Relaxed point defects in MgZnO2 (I41/amd)

Each is one defect in a periodic cell, named by the atoms that it adds and removes. Nearby atoms may have rearranged, and its site needn't be the most stable one. Unless it was free, the lattice is the bulk crystal's, which may come from another functional.

One O vacancy (Mg46O91Zn46, charge +2), relaxed in r2SCAN+rVV10:
183
Lattice="4.2186 -8.4373 -8.4831 10.5466 6.328 4.2415 6.328 -10.5466 4.2415" pbc="T T T"
Zn 6.465 -8.435 -6.353
O 8.47 -8.433 -6.402
Mg 8.46 -6.321 -6.361
O 6.275 -10.472 -6.323
O 6.273 -6.399 -6.32
Mg 4.218 -6.142 -6.348
O 8.444 -14.77 -4.266
O 8.424 -10.524 -4.289
O 4.215 -6.385 -4.329
O 8.429 -6.332 -4.286
O 12.673 -6.318 -4.264
Mg 10.547 -14.738 -4.248
Zn 8.437 -12.641 -4.239
O 10.54 -12.645 -4.209
Mg 6.323 -10.538 -4.243
Mg 10.553 -10.538 -4.241
O 6.287 -8.433 -4.234
Zn 8.464 -8.428 -4.219
O 10.558 -8.428 -4.199
Zn 12.664 -8.443 -4.236
Mg 6.321 -6.331 -4.239
Mg 10.553 -6.324 -4.24
O 2.123 -4.229 -4.219
Zn 4.215 -4.189 -4.218
O 6.303 -4.231 -4.218
Zn 8.429 -4.218 -4.234
O 10.554 -4.216 -4.192
Zn 12.658 -4.223 -4.247
O 10.546 -16.939 -4.127
O 14.75 -14.778 -2.154
O 10.543 -14.715 -2.161
O 14.772 -10.558 -2.155
O 6.313 -10.535 -2.172
O 10.541 -10.536 -2.164
O 14.77 -6.38 -2.158
O 6.307 -6.331 -2.168
O 10.56 -6.315 -2.157
O 2.098 -2.104 -2.157
O 6.315 -2.114 -2.158
O 10.514 -2.114 -2.157
Zn 8.425 -14.736 -2.128
Zn 12.671 -14.731 -2.12
Mg 14.764 -12.657 -2.119
O 8.43 -12.641 -2.093
Mg 10.545 -12.628 -2.123
O 12.653 -12.647 -2.082
Zn 16.875 -10.558 -2.119
Zn 8.437 -10.538 -2.124
Zn 12.656 -10.549 -2.118
Mg 14.767 -8.465 -2.118
O 16.882 -8.455 -2.073
Mg 6.336 -8.43 -2.104
O 8.431 -8.425 -2.091
Mg 10.551 -8.438 -2.116
O 12.658 -8.447 -2.078
Zn 12.637 -6.361 -2.116
Zn 16.891 -6.362 -2.123
Zn 4.213 -6.31 -2.081
Zn 8.432 -6.321 -2.116
Mg 14.766 -4.407 -2.106
O 4.209 -4.222 -2.085
Mg 6.322 -4.219 -2.119
O 8.425 -4.226 -2.083
Mg 10.525 -4.226 -2.118
O 12.71 -4.15 -2.079
Zn 4.219 -2.103 -2.119
Zn 8.412 -2.108 -2.115
Zn 12.52 -2.114 -2.103
O 14.766 -4.159 -0.088
O 14.756 -12.666 -0.037
Mg 16.855 -12.662 -0.001
O 19.035 -12.661 0.017
Mg 8.438 -12.647 -0.009
O 10.54 -12.646 -0.035
Mg 12.65 -12.649 0.001
Zn 14.763 -10.558 -0.002
O 16.889 -10.564 0.049
Zn 6.33 -10.543 -0.017
O 8.438 -10.539 0.029
Zn 10.55 -10.541 -0.001
O 12.65 -10.548 0.044
Zn 18.984 -10.544 -0.004
O 14.77 -8.453 -0.032
Mg 16.874 -8.451 0
O 6.328 -8.43 -0.039
Mg 8.44 -8.431 0
O 10.545 -8.429 -0.035
Mg 12.657 -8.446 0.002
Zn 14.765 -6.363 0.022
Zn 6.325 -6.319 0.004
O 8.432 -6.326 0.04
Zn 10.543 -6.327 0.01
O 12.673 -6.318 0.023
O 16.861 -6.318 0.022
Mg 4.216 -4.213 0.007
O 6.317 -4.22 -0.032
Mg 8.43 -4.219 0.004
O 10.556 -4.213 -0.046
Mg 12.659 -4.217 0.002
Zn 2.109 -2.115 -0.005
O 4.205 -2.102 0.048
Zn 6.324 -2.104 0.008
O 8.431 -2.112 0.043
Zn 10.518 -2.117 0.027
O 12.695 -2.112 0.01
O 2.06 0 0.013
Mg 4.238 0.004 -0.004
O 6.331 0.004 -0.038
Mg 8.437 -0.002 0
O 10.56 -0.011 -0.045
Mg 12.658 -0.007 0.003
O 4.214 -6.326 0.054
Zn 14.765 -2.108 0.161
O 6.33 -10.548 2.109
Mg 8.45 -10.544 2.099
Mg 12.655 -10.546 2.121
Mg 16.856 -10.547 2.121
Zn 6.328 -8.42 2.09
O 8.423 -8.442 2.094
Zn 10.548 -8.437 2.124
O 12.654 -8.434 2.082
Zn 14.76 -8.449 2.123
O 16.893 -8.449 2.078
Mg 4.218 -6.331 2.13
Mg 8.438 -6.325 2.124
Mg 12.654 -6.331 2.12
O 14.77 -6.329 2.147
Mg 16.876 -6.325 2.115
O 4.201 -4.207 2.091
Zn 6.331 -4.209 2.123
O 8.439 -4.223 2.085
Zn 10.547 -4.226 2.13
O 12.67 -4.217 2.072
Mg 4.238 -2.11 2.124
Mg 8.436 -2.111 2.125
Mg 12.645 -2.114 2.142
Zn 6.352 0.006 2.126
O 8.45 0.004 2.083
Zn 10.548 -0.003 2.123
O 12.666 -0.005 2.078
Mg 8.442 2.109 2.122
Mg 12.653 2.109 2.121
O 19.038 -10.622 2.162
O 10.533 -10.543 2.174
O 14.764 -10.549 2.161
O 6.323 -6.335 2.178
O 10.547 -6.33 2.161
Zn 14.765 -4.238 2.155
O 6.329 -2.105 2.161
O 10.557 -2.117 2.153
O 14.762 -2.108 2.188
O 6.339 2.12 2.164
O 10.555 2.119 2.168
Mg 6.33 -10.548 4.073
Zn 8.438 -8.434 4.239
Zn 12.664 -8.44 4.239
Zn 16.876 -8.441 4.234
O 8.427 -6.336 4.219
Mg 10.548 -6.332 4.243
O 12.66 -6.332 4.207
Mg 14.767 -6.336 4.24
O 16.879 -6.332 4.19
Zn 8.436 -4.212 4.241
Zn 12.654 -4.228 4.24
O 8.443 -2.109 4.2
Mg 10.546 -2.117 4.246
O 12.659 -2.12 4.212
Zn 12.656 -0.013 4.248
Mg 10.55 2.084 4.235
O 12.649 2.115 4.216
O 10.537 -8.442 4.291
O 14.777 -8.438 4.278
O 10.55 -4.227 4.283
O 14.764 -4.225 4.281
Mg 14.764 -2.112 4.255
O 10.555 -0.009 4.276
O 10.55 4.281 4.356
O 14.785 -6.323 6.333
Zn 16.876 -6.342 6.325
Mg 14.755 -4.225 6.346
O 14.781 -2.123 6.338
Zn 12.657 -6.33 6.366
O 12.667 -4.231 6.418

One Zn vacancy (Mg46O92Zn45, charge -2), relaxed in r2SCAN+rVV10:
183
Lattice="4.2186 -8.4373 -8.4831 10.5466 6.328 4.2415 6.328 -10.5466 4.2415" pbc="T T T"
O 8.447 -8.437 -6.416
Mg 8.427 -6.337 -6.354
O 6.329 -10.551 -6.326
Zn 6.237 -8.44 -6.252
Mg 4.22 -6.381 -6.317
O 6.331 -6.324 -6.324
O 8.441 -14.768 -4.283
O 8.453 -10.568 -4.28
O 8.451 -6.302 -4.281
O 12.65 -6.328 -4.282
O 4.221 -6.205 -4.283
O 10.552 -16.862 -4.218
Mg 10.548 -14.772 -4.238
O 10.553 -12.655 -4.204
Zn 8.43 -12.649 -4.24
Mg 6.276 -10.495 -4.243
Mg 10.544 -10.548 -4.241
O 6.45 -8.437 -4.202
Zn 8.439 -8.433 -4.238
O 10.543 -8.438 -4.197
Zn 12.662 -8.43 -4.244
Mg 6.278 -6.379 -4.241
Mg 10.547 -6.32 -4.237
Zn 4.217 -4.215 -4.24
O 6.353 -4.203 -4.202
Zn 8.431 -4.222 -4.237
O 10.55 -4.215 -4.2
Zn 12.666 -4.202 -4.227
O 14.767 -2.109 -2.28
O 10.549 -14.751 -2.183
O 14.765 -14.763 -2.168
O 6.332 -10.547 -2.16
O 10.551 -10.549 -2.158
O 14.762 -10.544 -2.161
Mg 6.275 -8.436 -2.165
Zn 4.22 -6.418 -2.234
O 6.334 -6.326 -2.158
O 10.549 -6.328 -2.164
O 14.763 -6.341 -2.184
O 2.11 -2.11 -2.166
O 6.335 -2.106 -2.16
O 10.537 -2.106 -2.175
Zn 8.446 -14.766 -2.114
Zn 12.646 -14.777 -2.109
O 8.439 -12.652 -2.076
Mg 10.545 -12.659 -2.124
O 12.659 -12.653 -2.082
Mg 14.769 -12.657 -2.124
Zn 8.429 -10.534 -2.132
Zn 12.657 -10.548 -2.121
Zn 16.88 -10.547 -2.123
O 8.451 -8.437 -2.057
Mg 10.545 -8.434 -2.116
O 12.654 -8.441 -2.081
Mg 14.768 -8.434 -2.129
O 16.873 -8.438 -2.077
Zn 8.43 -6.334 -2.128
Zn 12.668 -6.318 -2.103
Zn 16.862 -6.32 -2.112
O 4.221 -4.21 -2.066
Mg 6.318 -4.228 -2.126
O 8.437 -4.218 -2.073
Mg 10.555 -4.208 -2.113
O 12.655 -4.222 -2.082
Mg 14.766 -4.165 -2.077
Zn 4.218 -2.122 -2.114
Zn 8.446 -2.111 -2.122
Zn 12.75 -2.109 -2.012
O 18.978 -12.656 -0.059
O 2.12 -0.002 -0.061
Mg 8.431 -12.656 -0.003
O 10.55 -12.659 -0.042
Mg 12.661 -12.658 0.001
Mg 16.892 -12.654 0.011
O 14.769 -12.648 -0.046
O 8.439 -10.552 0.042
Zn 18.999 -10.564 0.017
Zn 6.308 -10.537 -0.017
Zn 10.543 -10.55 0.004
O 12.659 -10.547 0.041
Zn 14.776 -10.547 -0.002
O 16.876 -10.541 0.039
O 6.341 -8.438 -0.024
Mg 8.43 -8.438 -0.004
O 10.547 -8.444 -0.034
Mg 12.653 -8.436 0.002
O 14.763 -8.435 -0.044
Mg 16.883 -8.436 0.002
Zn 6.307 -6.335 -0.013
O 8.431 -6.33 0.044
Zn 10.549 -6.321 -0.002
O 12.631 -6.344 0.041
Zn 14.769 -6.335 -0.002
O 16.898 -6.341 0.038
O 14.765 -4.343 -0.04
Mg 4.214 -4.233 -0.007
O 6.332 -4.216 -0.039
Mg 8.436 -4.225 0
O 10.533 -4.24 -0.039
Mg 12.708 -4.167 -0.001
Zn 2.102 -2.099 0.012
O 4.221 -2.111 0.045
Zn 6.321 -2.108 0.004
O 8.438 -2.106 0.043
Zn 10.541 -2.107 -0.005
O 12.531 -2.108 0.037
Mg 4.203 -0.002 0.009
O 6.33 0.002 -0.044
Mg 8.439 0.007 0
O 10.531 0.028 -0.041
Mg 12.708 -0.049 -0.001
O 12.633 2.123 0.038
O 4.219 -6.32 0.06
Zn 14.768 -4.128 2.009
Mg 16.885 -10.554 2.128
Mg 8.437 -10.549 2.117
Mg 12.656 -10.546 2.122
Zn 6.333 -8.432 2.118
O 8.446 -8.437 2.079
Zn 10.545 -8.436 2.126
O 12.653 -8.439 2.083
Zn 14.767 -8.423 2.128
O 16.874 -8.436 2.074
Mg 4.218 -6.325 2.125
Mg 8.438 -6.328 2.12
Mg 12.665 -6.316 2.113
Mg 16.865 -6.319 2.113
O 4.219 -4.216 2.077
Zn 6.319 -4.218 2.119
O 8.435 -4.217 2.082
Zn 10.559 -4.205 2.103
O 12.652 -4.217 2.082
Mg 4.207 -2.101 2.128
Mg 8.439 -2.107 2.124
Mg 12.711 -2.105 2.074
Zn 6.315 0.004 2.122
O 8.427 0.004 2.082
Zn 10.555 -0.006 2.103
O 12.653 0.003 2.082
Mg 8.439 2.116 2.122
Mg 12.666 2.102 2.115
O 10.552 -10.552 2.158
O 6.33 -10.548 2.15
O 14.763 -10.539 2.159
O 18.984 -10.54 2.158
O 6.332 -6.321 2.164
O 10.546 -6.326 2.167
O 14.763 -6.335 2.175
O 6.331 -2.109 2.161
O 10.531 -2.106 2.181
O 6.327 2.114 2.163
O 10.543 2.107 2.164
O 14.766 -2.109 2.277
Mg 6.331 -10.549 4.22
Zn 12.654 -8.431 4.248
Zn 16.881 -8.436 4.238
O 8.442 -6.33 4.199
Mg 10.546 -6.325 4.24
O 12.651 -6.325 4.201
Mg 14.763 -6.31 4.233
O 16.871 -6.323 4.201
Zn 8.439 -4.223 4.239
Zn 12.673 -4.21 4.224
O 8.432 -2.107 4.205
Mg 10.553 -2.108 4.235
O 12.641 -2.108 4.215
Zn 12.672 -0.005 4.228
Mg 10.549 2.114 4.242
O 12.656 2.11 4.2
Zn 8.43 -8.457 4.256
O 10.549 -8.436 4.282
O 14.756 -8.432 4.287
O 10.545 -4.219 4.281
O 14.761 -4.224 4.301
Mg 14.764 -2.107 4.259
O 10.546 0 4.277
O 10.546 4.205 4.266
O 14.76 -6.33 6.32
O 14.766 -2.107 6.331
Zn 12.651 -6.32 6.37
Zn 16.873 -6.33 6.357
O 12.651 -4.217 6.405
Mg 14.764 -4.22 6.363

One Mg vacancy (Mg45O92Zn46, charge -2), relaxed in r2SCAN+rVV10:
183
Lattice="4.2186 -8.4373 -8.4831 10.5466 6.328 4.2415 6.328 -10.5466 4.2415" pbc="T T T"
Zn 6.247 -8.436 -6.473
O 8.454 -8.437 -6.392
Mg 4.218 -6.377 -6.41
Mg 8.427 -6.335 -6.371
O 6.326 -10.549 -6.322
O 6.327 -6.328 -6.323
O 8.428 -14.75 -4.281
O 8.434 -10.552 -4.281
Zn 8.413 -8.433 -4.258
O 4.221 -6.302 -4.27
Mg 6.319 -6.341 -4.25
O 8.435 -6.327 -4.283
O 12.642 -6.346 -4.279
O 10.549 -16.723 -4.203
Mg 10.545 -14.73 -4.239
Zn 8.426 -12.654 -4.246
O 10.547 -12.642 -4.196
Mg 6.317 -10.535 -4.25
Mg 10.541 -10.543 -4.241
O 6.344 -8.439 -4.183
O 10.54 -8.439 -4.195
Zn 12.652 -8.436 -4.242
Mg 10.551 -6.318 -4.241
Zn 4.213 -4.225 -4.246
O 6.335 -4.219 -4.201
Zn 8.434 -4.227 -4.246
O 10.529 -4.229 -4.202
Zn 12.734 -4.141 -4.24
O 14.759 -14.766 -2.162
O 6.329 -10.549 -2.158
O 10.551 -10.546 -2.163
O 14.761 -10.548 -2.164
O 6.332 -6.323 -2.162
O 10.545 -6.327 -2.16
Mg 14.764 -4.17 -2.167
O 2.11 -2.111 -2.16
O 6.335 -2.111 -2.162
O 10.528 -2.108 -2.151
Zn 12.738 -2.106 -2.232
Zn 8.443 -14.772 -2.134
Zn 12.642 -14.78 -2.134
O 10.547 -14.746 -2.145
O 8.439 -12.652 -2.081
Mg 10.543 -12.652 -2.111
O 12.655 -12.653 -2.079
Mg 14.759 -12.66 -2.128
Zn 16.889 -10.559 -2.108
Zn 8.437 -10.542 -2.118
Zn 12.654 -10.548 -2.117
Mg 6.332 -8.433 -2.12
O 8.443 -8.434 -2.076
Mg 10.543 -8.436 -2.118
O 12.653 -8.441 -2.077
Mg 14.768 -8.444 -2.115
O 16.876 -8.443 -2.08
O 14.764 -6.35 -2.147
Zn 4.223 -6.327 -2.123
Zn 8.435 -6.326 -2.119
Zn 12.664 -6.317 -2.142
Zn 16.868 -6.32 -2.139
O 4.219 -4.215 -2.078
Mg 6.325 -4.222 -2.121
O 8.435 -4.221 -2.075
Mg 10.556 -4.209 -2.131
O 12.655 -4.22 -2.081
Zn 4.206 -2.105 -2.102
Zn 8.437 -2.109 -2.113
O 14.765 -2.11 -2
O 6.33 -8.42 -0.056
Mg 8.423 -12.651 0.008
O 10.547 -12.659 -0.033
Mg 12.651 -12.662 0.001
O 14.752 -12.656 -0.045
Mg 16.84 -12.656 -0.001
O 18.832 -12.656 -0.041
Zn 19.068 -10.625 -0.003
Zn 6.327 -10.547 -0.01
O 8.465 -10.547 0.03
Zn 10.541 -10.549 0.018
O 12.662 -10.547 0.038
Zn 14.773 -10.547 -0.003
O 16.86 -10.537 0.036
Mg 8.427 -8.446 0.01
O 10.549 -8.434 -0.038
Mg 12.654 -8.433 0
O 14.763 -8.439 -0.038
Mg 16.887 -8.447 -0.002
O 4.219 -6.332 0.04
Zn 6.328 -6.346 0.023
O 8.444 -6.329 0.044
Zn 10.548 -6.329 0.001
O 12.65 -6.328 0.038
Zn 14.768 -6.329 -0.014
O 16.875 -6.327 0.041
Mg 4.208 -4.212 0
O 6.332 -4.223 -0.043
Mg 8.44 -4.222 0.002
O 10.545 -4.222 -0.043
Mg 12.662 -4.206 -0.01
O 14.763 -4.248 -0.027
O 4.235 -2.121 0.04
Zn 6.323 -2.112 0.006
O 8.435 -2.109 0.045
Zn 10.564 -2.105 -0.024
Zn 14.765 -2.111 0.01
Zn 2.025 -2.031 0.002
O 2.261 -0.001 -0.04
Mg 4.253 -0.001 -0.001
O 6.342 0 -0.043
Mg 8.443 0.005 0.001
O 10.547 0.007 -0.047
Mg 12.666 -0.008 -0.008
O 12.656 2.11 0.041
O 12.637 -2.108 0.054
O 6.328 -10.548 2
Mg 16.887 -10.552 2.11
O 10.568 -10.549 2.147
Mg 12.662 -10.546 2.117
O 8.441 -8.439 2.081
Zn 10.54 -8.449 2.137
O 12.66 -8.437 2.077
Zn 14.77 -8.435 2.124
O 16.875 -8.441 2.076
Mg 4.227 -6.338 2.129
Mg 8.429 -6.34 2.131
Mg 12.656 -6.329 2.121
Mg 16.876 -6.334 2.12
O 4.216 -4.215 2.079
Zn 6.32 -4.217 2.115
O 8.439 -4.216 2.078
Zn 10.549 -4.22 2.12
O 12.649 -4.222 2.076
Zn 14.764 -4.228 2.114
Mg 4.205 -2.098 2.113
Mg 8.44 -2.109 2.119
Mg 12.655 -2.111 2.118
Zn 6.324 0.008 2.129
O 8.433 -0.002 2.08
Zn 10.551 0.002 2.107
O 12.658 -0.002 2.081
Mg 8.447 2.122 2.131
Mg 12.648 2.116 2.128
Mg 8.385 -10.549 2.17
O 14.763 -10.544 2.163
O 18.985 -10.543 2.16
Zn 6.329 -8.517 2.225
O 6.329 -6.31 2.153
O 10.547 -6.33 2.161
O 14.763 -6.336 2.163
O 6.331 -2.111 2.165
O 10.543 -2.107 2.165
O 14.765 -2.11 2.156
O 6.33 2.113 2.163
O 10.545 2.091 2.151
Zn 8.359 -8.515 4.238
O 8.448 -6.312 4.203
Mg 10.538 -6.34 4.243
O 12.656 -6.328 4.201
O 16.873 -6.346 4.186
Zn 8.437 -4.223 4.239
Zn 12.665 -4.223 4.248
O 8.436 -2.11 4.2
Mg 10.55 -2.111 4.242
O 12.657 -2.105 4.198
Mg 14.779 -2.12 4.248
Zn 12.664 -0.005 4.244
Mg 10.547 2.072 4.241
O 12.666 2.092 4.203
O 10.562 -8.429 4.279
Zn 12.657 -8.426 4.251
O 14.758 -8.437 4.286
Zn 16.882 -8.42 4.255
Mg 14.778 -6.32 4.252
O 10.546 -4.217 4.276
O 14.739 -4.219 4.266
O 10.544 -0.014 4.285
O 10.544 4.065 4.282
O 14.761 -6.327 6.324
O 14.766 -2.111 6.321
Zn 12.66 -6.317 6.382
O 12.634 -4.219 6.386
Mg 14.817 -4.22 6.409
Zn 16.875 -6.252 6.467
